Relaxed structures from a DFT study of interstitial C near the interface of SiO2 on 4H-SiC(11-20)

They can include metastable forms and reference structures, such as a clean host or a free molecule. Learned potentials proposed many of the starting structures, and made any amorphous part.

A periodic cell (C81H4O57Si106, charge +1, net moment 1 μB), relaxed in HSE06:
248
Lattice="10.6618 0 0 0 10.0772 0 0.455 0.5969 26.1351" pbc="T T T"
C 8.121 2.135 0.525
Si 2.818 0.175 0.593
C 2.842 2.098 0.575
C 6.437 9.54 0.599
Si 8.138 0.232 0.706
Si 4.589 5.211 0.715
C 4.569 7.098 0.658
C 10.069 7.242 0.743
Si 6.361 7.642 0.659
C 1.099 9.534 0.739
Si 1.041 2.658 0.758
Si 6.35 2.749 0.76
C 0.952 4.553 0.782
C 6.353 4.618 0.82
Si 9.94 5.374 0.787
Si 1.193 7.691 0.889
Si 5.473 0.171 2.134
Si 9.036 2.75 2.125
Si 0.144 0.193 2.205
C 5.477 2.058 2.248
Si 3.716 2.693 2.161
C 3.702 4.577 2.238
C 7.288 7.129 2.222
Si 3.738 7.735 2.241
Si 9.065 7.792 2.227
C 3.699 9.637 2.159
C 9.037 9.678 2.22
C 0.135 2.077 2.253
C 9.043 4.64 2.269
Si 1.929 5.184 2.284
Si 7.267 5.246 2.303
C 2.003 7.054 2.376
Si 2.824 0.193 3.68
Si 8.153 0.217 3.738
C 2.81 2.086 3.715
C 8.147 2.109 3.711
C 1.056 9.632 3.747
C 6.383 9.639 3.701
Si 1.026 2.703 3.776
Si 6.366 2.705 3.763
C 1.032 4.583 3.817
C 6.362 4.594 3.808
Si 4.596 5.234 3.768
Si 9.925 5.233 3.8
C 4.629 7.132 3.783
C 9.934 7.133 3.781
Si 1.053 7.741 3.817
Si 6.399 7.755 3.756
Si 5.499 0.194 5.242
Si 3.7 2.742 5.244
C 3.712 9.641 5.222
Si 0.155 0.186 5.28
C 0.135 2.075 5.307
C 5.472 2.086 5.304
Si 9.028 2.714 5.272
C 3.703 4.617 5.305
C 9.029 4.601 5.327
Si 1.92 5.226 5.334
Si 7.256 5.228 5.322
C 7.267 7.12 5.306
Si 3.705 7.747 5.314
Si 9.044 7.747 5.308
C 9.062 9.636 5.27
C 1.934 7.122 5.353
Si 2.745 0.338 6.614
Si 8.202 0.183 6.797
C 8.146 2.077 6.821
C 2.768 2.172 6.767
Si 0.99 2.729 6.84
Si 6.375 2.717 6.825
Si 6.385 7.731 6.842
C 6.46 9.618 6.75
C 1.011 4.597 6.864
C 6.366 4.596 6.858
Si 4.59 5.2 6.851
Si 9.906 5.231 6.861
C 4.588 7.12 6.877
C 9.925 7.129 6.858
Si 1.048 7.737 6.873
C 1.055 9.642 6.856
C 3.949 9.982 7.921
Si 5.709 0.244 8.275
C 5.5 2.099 8.376
C 10.79 2.073 8.397
Si 3.678 2.649 8.359
Si 9.013 2.691 8.381
C 3.688 4.555 8.404
C 9.02 4.578 8.392
Si 1.888 5.161 8.415
Si 7.248 5.204 8.401
C 1.88 7.053 8.424
C 7.253 7.101 8.385
Si 9.028 7.729 8.393
C 9.021 9.62 8.375
Si 10.789 10.262 8.399
Si 3.694 7.45 8.486
C 3.419 9.231 8.851
C 2.766 2.01 9.904
C 8.122 2.048 9.923
Si 6.358 2.68 9.949
C 6.373 4.551 9.942
Si 9.898 5.193 9.935
C 9.896 7.086 9.935
Si 6.367 7.698 9.924
C 6.323 9.6 9.891
Si 8.125 10.232 9.926
Si 0.989 2.674 9.962
C 1.013 4.553 9.959
Si 4.596 5.124 9.973
C 4.622 6.991 9.99
Si 0.995 7.701 9.965
C 0.89 9.599 9.996
Si 2.602 10.23 10.152
C 5.43 2.048 11.474
C 10.75 2.062 11.526
Si 3.65 2.645 11.453
Si 8.984 2.677 11.477
C 3.676 4.518 11.485
C 9.02 4.563 11.466
Si 1.913 5.183 11.496
Si 7.245 5.191 11.482
C 1.912 7.081 11.479
C 7.263 7.088 11.457
Si 3.689 7.669 11.479
Si 9.027 7.714 11.481
C 3.652 9.571 11.541
C 8.95 9.6 11.482
Si 5.416 10.239 11.454
Si 10.702 10.243 11.53
C 2.711 2.006 12.927
C 4.628 7.006 12.938
C 8.061 2.028 13.001
Si 6.31 2.667 13.046
C 6.36 4.549 13.025
Si 4.579 5.128 13.032
Si 9.933 5.212 12.984
C 9.935 7.094 13.014
Si 1.051 7.722 13.039
Si 6.359 7.718 12.972
C 0.963 9.599 13.034
C 6.264 9.609 12.99
Si 8.039 10.208 13.011
Si 0.994 2.704 13.082
C 1.064 4.601 13.062
Si 2.731 10.21 13.069
Si 3.838 7.66 14.438
Si 3.549 2.575 14.451
Si 8.954 2.714 14.454
C 9.017 4.593 14.483
Si 7.267 5.281 14.506
C 7.241 7.141 14.509
Si 8.998 7.681 14.54
C 3.681 9.503 14.545
C 8.954 9.539 14.483
Si 10.662 10.198 14.537
C 5.335 2.022 14.57
C 10.699 2.019 14.605
C 3.702 4.474 14.603
Si 1.973 5.306 14.616
C 2.054 7.187 14.554
Si 5.414 10.203 14.595
H 8.461 9.909 15.389
H 2.852 2.05 15.641
O 0.937 5.036 15.832
O 4.747 7.245 15.76
O 6.187 9.447 15.829
O 5.45 2.67 15.865
O 6.413 4.983 15.86
Si 9.995 5.296 15.924
O 9.682 6.903 15.854
O 0.54 9.445 15.875
O 3.043 9.436 15.854
O 8.435 2.322 15.971
O 0.311 2.422 15.986
Si 4.971 4.258 16.004
Si 6.281 7.804 15.99
Si 1.754 8.38 15.995
Si 9.665 2.792 16.951
O 9.576 4.41 17.22
O 4.34 4.586 17.433
O 6.941 7.482 17.434
O 1.62 7.58 17.373
O 9.682 2.057 18.347
Si 7.154 8.12 18.925
Si 4.535 4.284 19.002
Si 1.701 7.796 18.972
O 8.589 8.88 18.979
O 5.835 9.034 19.139
O 3.275 8.054 19.222
O 3.993 2.82 19.311
O 0.603 8.927 19.349
O 6.1 4.344 19.368
O 3.724 10.442 19.626
Si 9.309 2.119 19.916
O 3.716 5.337 19.879
O 1.374 6.488 19.871
Si 4.391 9.022 19.858
Si 9.814 9.217 20.006
O 7.762 2.48 20.131
O 7.199 7.085 20.153
Si 3.304 1.744 20.264
O 1.714 1.986 20.269
O 9.66 0.666 20.472
Si 6.872 3.713 20.644
O 10.171 3.204 20.736
Si 2.452 5.71 20.805
Si 0.991 2.981 21.314
O 7.739 4.875 21.334
O 1.744 4.402 21.407
O 9.722 8.411 21.393
O 4.582 8.645 21.414
Si 7.179 6.359 21.595
O 5.813 3.249 21.747
O 3.729 1.781 21.818
O 3.022 6.605 22.032
O 5.662 6.367 22.167
Si 4.409 7.367 22.385
Si 5.013 2.218 22.67
O 8.11 7.015 22.742
O 1.017 2.314 22.799
Si 8.995 8.361 22.823
O 5.923 0.944 22.999
O 8.008 9.591 23.148
Si 7.214 0.68 23.927
O 8.102 2.039 23.947
O 4.414 7.889 23.911
O 4.552 2.922 24.038
O 10.143 8.287 23.971
O 10.059 3.794 24.065
Si 0.873 3.151 24.167
O 2.236 4.04 24.353
O 7.611 4.573 24.453
Si 8.665 3.32 24.753
Si 3.655 3.688 25.115
Si 3.975 8.362 25.373
Si 10.321 8.992 25.402
O 6.502 10.489 25.389
O 4.334 5.11 25.54
Si 7.789 5.809 25.512
O 7.468 7.428 25.477
O 0.987 9.963 25.535
O 3.884 9.999 25.465
O 9.174 10.128 25.531
O 0.779 2.469 25.638
H 6.03 2.905 25.734
O 9.395 5.665 25.693
O 2.492 7.755 25.717
H 1.931 5.549 26.045

A periodic cell (C81H4O57Si106, net moment 2 μB), relaxed in HSE06:
248
Lattice="10.6618 0 0 0 10.0772 0 0.455 0.5969 26.1351" pbc="T T T"
C 8.12 2.133 0.523
Si 2.818 0.172 0.582
C 2.84 2.097 0.568
C 6.437 9.539 0.599
Si 8.136 0.229 0.708
Si 4.587 5.21 0.716
C 4.567 7.097 0.651
C 10.066 7.24 0.74
Si 6.36 7.64 0.66
C 1.097 9.533 0.732
Si 1.039 2.656 0.762
Si 6.347 2.747 0.764
C 0.95 4.551 0.779
C 6.351 4.616 0.819
Si 9.938 5.371 0.79
Si 1.191 7.689 0.888
Si 5.471 0.168 2.136
Si 9.035 2.747 2.13
C 3.698 9.636 2.135
Si 0.144 0.189 2.206
C 0.133 2.073 2.25
C 5.476 2.056 2.246
Si 3.714 2.691 2.162
C 3.7 4.575 2.233
C 7.286 7.127 2.219
Si 3.736 7.734 2.239
Si 9.062 7.79 2.231
C 9.035 9.676 2.216
C 9.041 4.638 2.268
Si 1.927 5.181 2.286
Si 7.265 5.244 2.307
C 2.001 7.052 2.371
Si 2.824 0.188 3.664
Si 8.152 0.214 3.742
C 2.81 2.083 3.704
C 8.146 2.107 3.708
C 1.054 9.627 3.738
C 6.383 9.639 3.697
Si 1.028 2.697 3.778
Si 6.364 2.702 3.77
C 1.03 4.579 3.814
C 6.361 4.593 3.807
Si 4.594 5.231 3.771
Si 9.924 5.231 3.804
C 4.627 7.127 3.773
C 9.929 7.131 3.779
Si 1.051 7.738 3.819
Si 6.394 7.756 3.758
Si 5.493 0.191 5.248
Si 3.698 2.735 5.249
C 3.711 9.634 5.169
Si 0.161 0.177 5.286
C 0.137 2.066 5.302
C 5.475 2.087 5.306
Si 9.032 2.711 5.275
C 3.702 4.614 5.301
C 9.026 4.6 5.324
Si 1.919 5.219 5.337
Si 7.252 5.236 5.326
C 1.929 7.115 5.348
C 7.258 7.127 5.307
Si 3.703 7.748 5.309
Si 9.036 7.748 5.312
C 9.06 9.636 5.27
Si 2.785 0.296 6.608
Si 8.195 0.183 6.804
C 8.154 2.08 6.819
C 2.771 2.155 6.753
Si 1.001 2.713 6.836
Si 6.385 2.731 6.832
C 1.063 9.629 6.849
C 6.451 9.631 6.763
C 1.006 4.58 6.858
C 6.365 4.609 6.854
Si 4.58 5.207 6.859
Si 9.906 5.226 6.862
C 4.569 7.126 6.877
C 9.916 7.124 6.854
Si 1.044 7.726 6.879
Si 6.364 7.746 6.85
C 3.951 10.039 7.909
Si 5.662 0.289 8.284
C 5.539 2.147 8.382
C 10.8 2.065 8.397
Si 3.693 2.616 8.355
Si 9.022 2.688 8.382
C 3.683 4.537 8.401
C 9.019 4.578 8.392
Si 1.882 5.141 8.414
Si 7.245 5.213 8.402
C 1.848 7.007 8.42
C 7.246 7.108 8.386
Si 9.023 7.731 8.393
C 9.028 9.622 8.378
Si 0.148 10.251 8.404
Si 3.638 7.496 8.48
C 3.414 9.225 8.87
C 2.781 1.997 9.915
C 8.132 2.052 9.928
C 6.375 4.566 9.949
Si 9.902 5.191 9.934
C 9.892 7.085 9.938
Si 6.343 7.712 9.917
C 6.314 9.616 9.895
Si 8.118 10.235 9.926
Si 1.006 2.657 9.964
Si 6.371 2.699 9.95
C 1.012 4.537 9.964
Si 4.588 5.131 9.963
C 4.602 6.994 9.978
Si 0.996 7.699 9.957
C 0.909 9.598 10.005
Si 2.658 10.196 10.159
C 5.438 2.054 11.478
C 10.756 2.058 11.531
Si 3.654 2.643 11.452
Si 8.993 2.677 11.476
C 3.678 4.518 11.487
C 9.02 4.565 11.468
Si 1.916 5.181 11.491
Si 7.245 5.203 11.48
C 1.911 7.08 11.48
C 7.256 7.099 11.455
Si 3.691 7.678 11.477
Si 9.023 7.719 11.476
C 8.953 9.603 11.484
Si 5.413 10.241 11.464
Si 10.712 10.239 11.526
C 3.655 9.574 11.604
C 2.715 2.008 12.938
C 4.629 7.008 12.942
C 8.066 2.03 13.005
Si 6.314 2.669 13.044
C 6.363 4.552 13.028
Si 4.581 5.132 13.026
Si 9.936 5.214 12.98
C 9.934 7.096 13.014
Si 1.053 7.725 13.034
Si 6.358 7.724 12.97
C 0.964 9.6 13.044
C 6.27 9.614 13.003
Si 8.045 10.209 13.012
Si 0.999 2.703 13.08
C 1.065 4.602 13.064
Si 2.733 10.21 13.096
Si 3.839 7.665 14.438
Si 3.553 2.578 14.453
Si 8.958 2.716 14.451
C 9.02 4.595 14.485
Si 7.269 5.284 14.504
C 7.244 7.143 14.51
Si 9.001 7.684 14.536
C 8.959 9.54 14.489
Si 10.666 10.199 14.538
C 5.341 2.026 14.574
C 10.701 2.021 14.607
C 3.706 4.478 14.605
Si 1.975 5.308 14.611
C 2.055 7.19 14.556
C 3.679 9.508 14.578
Si 5.416 10.205 14.601
H 8.46 9.908 15.393
H 2.865 2.059 15.652
O 0.941 5.039 15.834
O 4.751 7.242 15.762
O 6.19 9.448 15.84
O 5.459 2.678 15.87
O 6.418 4.99 15.865
Si 9.999 5.3 15.919
O 9.683 6.906 15.856
O 3.061 9.416 15.898
O 0.553 9.454 15.88
O 8.438 2.328 15.974
O 0.317 2.423 15.991
Si 4.975 4.265 15.996
Si 6.284 7.804 15.983
Si 1.757 8.378 15.996
Si 9.671 2.799 16.946
O 9.584 4.416 17.223
O 4.344 4.591 17.43
O 6.94 7.481 17.434
O 1.606 7.574 17.377
O 9.683 2.064 18.347
Si 7.153 8.12 18.919
Si 4.536 4.286 18.995
Si 1.694 7.796 18.969
O 8.585 8.886 18.981
O 5.833 9.033 19.143
O 3.269 8.055 19.224
O 3.993 2.823 19.311
O 6.099 4.346 19.37
O 0.602 8.929 19.356
O 3.724 10.444 19.623
Si 9.31 2.123 19.912
O 3.716 5.338 19.875
O 1.371 6.489 19.873
Si 4.387 9.022 19.855
Si 9.811 9.221 20.007
O 7.763 2.482 20.134
O 7.201 7.085 20.148
Si 3.305 1.746 20.262
O 1.715 1.986 20.269
O 9.66 0.671 20.471
Si 6.871 3.714 20.645
O 10.172 3.206 20.736
Si 2.452 5.71 20.801
Si 0.992 2.98 21.315
O 7.738 4.877 21.332
O 1.746 4.401 21.403
O 9.719 8.416 21.394
O 4.576 8.646 21.412
Si 7.178 6.361 21.591
O 5.811 3.251 21.746
O 3.731 1.78 21.815
O 3.02 6.604 22.029
O 5.659 6.368 22.157
Si 4.407 7.367 22.384
Si 5.013 2.22 22.672
O 8.106 7.019 22.736
O 1.018 2.315 22.798
Si 8.991 8.365 22.825
O 5.924 0.948 22.997
O 8.004 9.595 23.142
Si 7.215 0.683 23.931
O 8.101 2.042 23.943
O 4.413 7.885 23.907
O 4.548 2.926 24.034
O 10.138 8.287 23.97
O 10.057 3.792 24.059
Si 0.872 3.153 24.168
O 2.236 4.041 24.344
O 7.612 4.575 24.45
Si 8.664 3.32 24.758
Si 3.652 3.689 25.118
Si 3.972 8.361 25.372
Si 10.316 8.991 25.405
O 3.875 9.998 25.443
O 6.5 10.488 25.386
O 4.334 5.111 25.534
Si 7.788 5.807 25.516
O 7.468 7.426 25.474
O 0.98 9.964 25.528
O 9.167 10.128 25.524
O 0.778 2.47 25.635
H 6.031 2.908 25.733
O 9.395 5.661 25.692
O 2.488 7.755 25.709
H 1.929 5.548 26.044

A periodic cell (C81H4O57Si106, charge -1, net moment 1 μB), relaxed in HSE06:
248
Lattice="10.6618 0 0 0 10.0772 0 0.455 0.5969 26.1351" pbc="T T T"
C 8.134 2.093 0.521
Si 2.832 0.128 0.587
C 2.851 2.053 0.568
C 4.582 7.053 0.638
C 6.45 9.497 0.593
Si 8.15 0.187 0.709
Si 4.599 5.165 0.718
C 10.081 7.197 0.734
Si 6.375 7.597 0.656
C 1.11 9.49 0.732
Si 1.051 2.613 0.771
Si 6.36 2.704 0.766
C 0.963 4.508 0.781
C 6.365 4.573 0.819
Si 9.951 5.328 0.795
Si 1.205 7.646 0.888
Si 5.484 0.121 2.136
Si 9.05 2.705 2.139
C 3.712 9.589 2.131
Si 0.16 0.146 2.212
C 5.49 2.009 2.241
Si 3.726 2.642 2.169
C 3.713 4.526 2.228
C 7.304 7.081 2.207
Si 3.753 7.687 2.231
Si 9.079 7.747 2.23
C 9.05 9.634 2.212
C 0.147 2.03 2.254
C 9.056 4.596 2.269
Si 1.941 5.137 2.293
Si 7.278 5.199 2.311
C 2.016 7.008 2.365
Si 2.839 0.139 3.674
Si 8.168 0.171 3.745
C 2.823 2.03 3.703
C 8.162 2.064 3.708
C 4.648 7.064 3.744
C 1.067 9.586 3.74
C 6.4 9.589 3.687
Si 1.045 2.654 3.791
Si 6.377 2.652 3.774
C 1.044 4.537 3.815
C 6.376 4.542 3.804
Si 4.606 5.169 3.777
Si 9.94 5.19 3.809
C 9.95 7.091 3.773
Si 1.069 7.697 3.821
Si 6.412 7.705 3.75
Si 5.505 0.136 5.245
C 3.731 9.567 5.157
Si 0.181 0.149 5.298
C 0.153 2.039 5.316
C 5.489 2.032 5.295
Si 3.706 2.659 5.27
Si 9.048 2.674 5.285
C 3.706 4.539 5.297
C 9.043 4.561 5.326
Si 1.937 5.176 5.346
Si 7.264 5.182 5.331
C 1.946 7.076 5.345
C 7.29 7.074 5.285
Si 3.734 7.682 5.28
Si 9.056 7.713 5.308
C 9.076 9.603 5.269
C 6.465 9.579 6.746
Si 2.843 10.212 6.682
Si 8.195 0.158 6.804
C 2.798 2.023 6.756
C 8.161 2.051 6.819
Si 6.377 2.67 6.84
C 4.623 7.011 6.792
Si 6.383 7.694 6.814
Si 1.046 2.667 6.863
C 6.374 4.549 6.854
C 1.036 4.558 6.874
Si 4.579 5.122 6.869
Si 9.925 5.196 6.867
C 9.928 7.095 6.855
Si 1.05 7.713 6.876
C 1.058 9.599 6.855
C 3.922 9.428 7.971
Si 3.729 7.636 8.313
Si 5.575 10.223 8.27
C 5.526 2.035 8.357
C 10.801 2.079 8.426
Si 9.016 2.684 8.385
C 3.68 4.493 8.405
C 9.015 4.577 8.394
Si 1.935 5.176 8.419
Si 7.236 5.198 8.393
C 1.921 7.1 8.414
C 7.246 7.098 8.376
Si 9.021 7.737 8.384
C 9.03 9.626 8.38
Si 0.159 10.262 8.414
Si 3.629 2.316 8.464
C 3.439 0.384 8.804
C 8.105 2.073 9.933
Si 6.319 2.686 9.919
C 6.339 4.578 9.934
Si 4.548 5.183 9.917
Si 9.881 5.242 9.927
C 4.566 7.104 9.909
C 9.894 7.129 9.929
Si 1.015 7.743 9.948
Si 6.338 7.731 9.905
C 6.31 9.617 9.905
Si 8.096 10.254 9.916
Si 0.932 2.769 10.015
C 0.979 4.635 9.962
C 0.908 9.628 10.023
C 2.64 2.221 10.136
Si 2.566 0.343 10.291
C 7.243 7.119 11.447
Si 3.668 7.738 11.442
Si 5.379 10.282 11.447
C 5.393 2.097 11.482
Si 8.948 2.714 11.483
Si 3.62 2.765 11.538
C 3.677 4.627 11.509
C 8.996 4.604 11.465
Si 1.9 5.241 11.493
Si 7.218 5.224 11.466
C 1.897 7.13 11.485
Si 9.01 7.754 11.462
C 8.93 9.637 11.486
Si 10.683 10.282 11.528
C 10.699 2.106 11.564
C 3.623 9.621 11.602
C 4.618 7.079 12.924
C 2.692 2.067 13.016
C 8.027 2.074 13.017
Si 6.277 2.71 13.04
C 6.342 4.596 13.032
Si 4.572 5.211 13.029
Si 9.916 5.256 12.973
C 9.921 7.139 13.009
Si 1.038 7.777 13.025
Si 6.347 7.774 12.951
C 6.249 9.663 12.998
Si 8.021 10.253 13.006
Si 0.97 2.749 13.096
C 1.047 4.649 13.069
C 0.946 9.653 13.052
Si 2.72 10.264 13.111
Si 3.827 7.72 14.42
Si 3.534 2.637 14.511
Si 8.927 2.759 14.455
C 9.002 4.639 14.486
Si 7.255 5.333 14.495
C 2.042 7.241 14.55
C 7.23 7.192 14.496
Si 8.986 7.729 14.524
C 8.939 9.585 14.488
Si 10.645 10.245 14.541
C 5.319 2.076 14.585
C 10.669 2.067 14.618
C 3.698 4.543 14.618
Si 1.96 5.361 14.609
C 3.666 9.557 14.586
Si 5.403 10.253 14.598
H 8.438 9.947 15.391
O 4.737 7.289 15.749
H 2.89 2.159 15.751
O 0.925 5.091 15.836
O 6.177 9.493 15.841
O 5.481 2.746 15.868
O 6.413 5.064 15.872
Si 9.981 5.347 15.912
O 9.663 6.953 15.852
O 0.534 9.495 15.886
O 3.045 9.467 15.907
O 8.413 2.382 15.988
O 0.294 2.469 16.002
Si 4.975 4.328 15.994
Si 6.271 7.848 15.965
Si 1.745 8.425 15.987
Si 9.65 2.852 16.949
O 9.569 4.468 17.227
O 4.35 4.627 17.442
O 6.926 7.522 17.422
O 1.608 7.605 17.364
O 9.669 2.113 18.351
Si 7.154 8.139 18.908
Si 4.545 4.268 18.99
Si 1.711 7.789 18.955
O 8.595 8.89 18.981
O 3.293 8.019 19.218
O 5.841 9.06 19.161
O 4.03 2.785 19.276
O 6.105 4.331 19.374
O 0.623 8.922 19.364
O 3.671 10.415 19.612
O 1.381 6.474 19.849
Si 9.312 2.127 19.916
O 3.71 5.281 19.902
Si 4.384 9.017 19.852
Si 9.827 9.218 20.001
O 7.202 7.084 20.124
Si 3.31 1.74 20.241
O 7.762 2.463 20.159
O 1.728 2.027 20.254
O 9.686 0.672 20.453
Si 6.873 3.704 20.652
O 10.168 3.201 20.757
Si 2.446 5.702 20.802
Si 0.993 2.985 21.325
O 7.744 4.876 21.318
O 1.718 4.418 21.432
O 9.733 8.415 21.389
O 4.571 8.651 21.412
Si 7.18 6.361 21.567
O 3.753 1.764 21.788
O 5.817 3.251 21.761
O 3.018 6.61 22.016
O 5.659 6.367 22.126
Si 4.409 7.364 22.374
Si 5.023 2.198 22.668
O 8.111 7.011 22.711
O 1.038 2.292 22.793
Si 9.002 8.35 22.819
O 5.94 0.928 22.985
O 8.015 9.578 23.13
Si 7.225 0.66 23.93
O 8.114 2.015 23.939
O 4.424 7.861 23.9
O 4.545 2.881 24.032
O 10.147 8.258 23.963
O 10.071 3.754 24.056
Si 0.887 3.12 24.174
O 2.249 4.008 24.345
O 7.63 4.542 24.445
Si 8.679 3.287 24.766
Si 3.662 3.647 25.127
Si 3.985 8.324 25.372
Si 10.328 8.952 25.407
O 3.886 9.96 25.439
O 6.512 10.452 25.378
O 4.352 5.068 25.529
Si 7.802 5.766 25.522
O 7.483 7.384 25.463
O 0.99 9.927 25.526
O 9.177 10.089 25.518
O 0.792 2.432 25.635
H 6.05 2.876 25.725
O 9.409 5.617 25.694
O 2.499 7.717 25.701
H 1.944 5.506 26.048

A periodic cell (C81H4O57Si106, charge -1, net moment 1 μB), relaxed in HSE06:
248
Lattice="10.6618 0 0 0 10.0772 0 0.455 0.5969 26.1351" pbc="T T T"
C 8.137 2.093 0.522
Si 2.835 0.128 0.587
C 2.854 2.053 0.568
C 4.585 7.052 0.639
C 6.452 9.497 0.593
Si 8.153 0.187 0.709
Si 4.603 5.165 0.719
C 10.084 7.197 0.734
Si 6.378 7.597 0.656
C 1.113 9.49 0.732
Si 1.054 2.613 0.771
Si 6.362 2.703 0.767
C 0.966 4.508 0.782
C 6.367 4.573 0.819
Si 9.954 5.327 0.796
Si 1.208 7.646 0.888
Si 5.487 0.121 2.136
Si 9.053 2.704 2.139
C 3.714 9.589 2.131
Si 0.163 0.146 2.213
C 5.493 2.009 2.242
Si 3.729 2.642 2.17
C 3.716 4.525 2.229
C 7.307 7.081 2.207
Si 3.756 7.687 2.231
Si 9.082 7.747 2.231
C 9.053 9.634 2.212
C 0.15 2.03 2.255
C 9.059 4.596 2.27
Si 1.945 5.136 2.293
Si 7.281 5.198 2.312
C 2.019 7.008 2.365
Si 2.842 0.139 3.674
Si 8.171 0.171 3.745
C 2.826 2.03 3.703
C 8.165 2.064 3.709
C 4.651 7.064 3.744
C 1.07 9.586 3.74
C 6.403 9.589 3.687
Si 1.048 2.654 3.791
Si 6.38 2.652 3.774
C 1.047 4.537 3.816
C 6.379 4.542 3.805
Si 4.609 5.169 3.777
Si 9.943 5.19 3.81
C 9.953 7.09 3.773
Si 1.073 7.697 3.821
Si 6.415 7.705 3.751
Si 5.508 0.136 5.245
C 3.734 9.567 5.157
Si 0.185 0.148 5.298
C 0.157 2.038 5.316
C 5.492 2.032 5.296
Si 3.709 2.659 5.271
Si 9.051 2.673 5.285
C 3.71 4.539 5.298
C 9.046 4.561 5.327
Si 1.94 5.176 5.346
Si 7.267 5.182 5.332
C 1.949 7.075 5.346
C 7.293 7.074 5.286
Si 3.737 7.682 5.281
Si 9.059 7.713 5.308
C 9.079 9.602 5.27
C 6.468 9.579 6.747
Si 2.847 10.211 6.683
Si 8.199 0.158 6.804
C 2.801 2.022 6.757
C 8.164 2.05 6.819
Si 6.38 2.67 6.84
C 4.626 7.011 6.793
Si 6.386 7.694 6.815
Si 1.05 2.666 6.863
C 6.378 4.549 6.854
C 1.039 4.558 6.875
Si 4.582 5.121 6.869
Si 9.928 5.195 6.868
C 9.931 7.095 6.855
Si 1.053 7.713 6.876
C 1.061 9.599 6.855
C 3.925 9.427 7.972
Si 3.732 7.636 8.314
Si 5.578 10.222 8.27
C 5.529 2.034 8.358
C 10.804 2.078 8.426
Si 9.019 2.684 8.386
C 3.683 4.493 8.405
C 9.018 4.577 8.394
Si 1.938 5.176 8.419
Si 7.239 5.198 8.393
C 1.924 7.1 8.414
C 7.25 7.098 8.376
Si 9.024 7.736 8.384
C 9.033 9.625 8.38
Si 0.162 10.262 8.415
Si 3.633 2.316 8.465
C 3.443 0.383 8.805
C 8.108 2.072 9.933
Si 6.322 2.686 9.92
C 6.342 4.578 9.934
Si 4.551 5.182 9.917
Si 9.885 5.241 9.928
C 4.569 7.104 9.91
C 9.897 7.128 9.93
Si 1.018 7.743 9.948
Si 6.341 7.73 9.906
C 6.313 9.617 9.905
Si 8.099 10.254 9.916
Si 0.935 2.769 10.016
C 0.982 4.635 9.962
C 0.911 9.628 10.023
C 2.643 2.221 10.137
Si 2.569 0.343 10.292
C 7.246 7.119 11.447
Si 3.671 7.738 11.442
Si 5.382 10.282 11.447
C 5.396 2.097 11.482
Si 8.951 2.714 11.484
Si 3.623 2.764 11.538
C 3.68 4.626 11.509
C 8.999 4.604 11.465
Si 1.903 5.24 11.493
Si 7.221 5.223 11.466
C 1.901 7.13 11.485
Si 9.013 7.754 11.463
C 8.933 9.637 11.486
Si 10.686 10.281 11.528
C 10.702 2.106 11.565
C 3.626 9.621 11.603
C 4.621 7.079 12.924
C 2.695 2.066 13.016
C 8.03 2.073 13.017
Si 6.281 2.709 13.04
C 6.345 4.596 13.032
Si 4.575 5.21 13.029
Si 9.919 5.256 12.973
C 9.924 7.138 13.009
Si 1.041 7.776 13.025
Si 6.35 7.774 12.951
C 6.252 9.662 12.998
Si 8.024 10.253 13.006
Si 0.974 2.749 13.096
C 1.05 4.648 13.069
C 0.949 9.652 13.052
Si 2.723 10.263 13.111
Si 3.83 7.719 14.421
Si 3.537 2.637 14.511
Si 8.931 2.758 14.455
C 9.005 4.638 14.486
Si 7.258 5.333 14.495
C 7.234 7.191 14.496
Si 8.989 7.729 14.524
C 8.942 9.585 14.488
Si 10.648 10.244 14.541
C 5.322 2.075 14.585
C 10.672 2.066 14.618
C 3.701 4.543 14.618
Si 1.963 5.36 14.609
C 2.045 7.241 14.55
C 3.669 9.557 14.586
Si 5.406 10.253 14.599
H 8.441 9.946 15.392
O 4.74 7.289 15.749
H 2.893 2.159 15.751
O 0.928 5.091 15.836
O 6.18 9.493 15.841
O 5.484 2.746 15.868
O 6.416 5.063 15.872
Si 9.984 5.346 15.912
O 9.667 6.953 15.852
O 0.537 9.495 15.886
O 3.048 9.466 15.908
O 8.416 2.381 15.988
O 0.297 2.468 16.002
Si 4.978 4.328 15.994
Si 6.274 7.847 15.965
Si 1.748 8.424 15.987
Si 9.652 2.852 16.949
O 9.573 4.468 17.227
O 4.353 4.627 17.442
O 6.929 7.521 17.422
O 1.611 7.605 17.365
O 9.671 2.112 18.351
Si 7.157 8.137 18.908
Si 4.547 4.27 18.99
Si 1.713 7.789 18.956
O 8.598 8.89 18.981
O 3.295 8.021 19.218
O 5.844 9.058 19.161
O 4.027 2.789 19.278
O 6.108 4.33 19.374
O 0.625 8.922 19.365
O 3.679 10.418 19.612
O 1.385 6.474 19.849
Si 9.315 2.127 19.917
O 3.716 5.287 19.901
Si 4.388 9.017 19.852
Si 9.829 9.218 20.002
O 7.206 7.083 20.124
Si 3.313 1.74 20.242
O 7.765 2.462 20.159
O 1.73 2.021 20.256
O 9.688 0.672 20.453
Si 6.875 3.704 20.653
O 10.172 3.202 20.756
Si 2.45 5.702 20.802
Si 0.996 2.983 21.324
O 7.746 4.875 21.319
O 1.724 4.416 21.428
O 9.736 8.415 21.389
O 4.573 8.651 21.412
Si 7.183 6.36 21.567
O 3.755 1.763 21.79
O 5.819 3.251 21.761
O 3.021 6.609 22.017
O 5.662 6.367 22.127
Si 4.412 7.363 22.375
Si 5.026 2.198 22.668
O 8.114 7.011 22.711
O 1.041 2.292 22.794
Si 9.005 8.35 22.82
O 5.943 0.928 22.985
O 8.018 9.578 23.131
Si 7.228 0.659 23.93
O 8.117 2.015 23.94
O 4.427 7.861 23.901
O 4.548 2.882 24.033
O 10.15 8.258 23.963
O 10.074 3.754 24.057
Si 0.89 3.12 24.174
O 2.252 4.009 24.346
O 7.633 4.542 24.445
Si 8.682 3.287 24.767
Si 3.664 3.648 25.128
Si 3.988 8.323 25.373
Si 10.331 8.952 25.408
O 3.889 9.96 25.44
O 6.514 10.452 25.379
O 4.354 5.068 25.53
Si 7.804 5.766 25.523
O 7.486 7.384 25.464
O 0.993 9.927 25.527
O 9.18 10.089 25.519
O 0.795 2.432 25.636
H 6.053 2.873 25.727
O 9.412 5.617 25.694
O 2.502 7.717 25.702
H 1.947 5.506 26.048
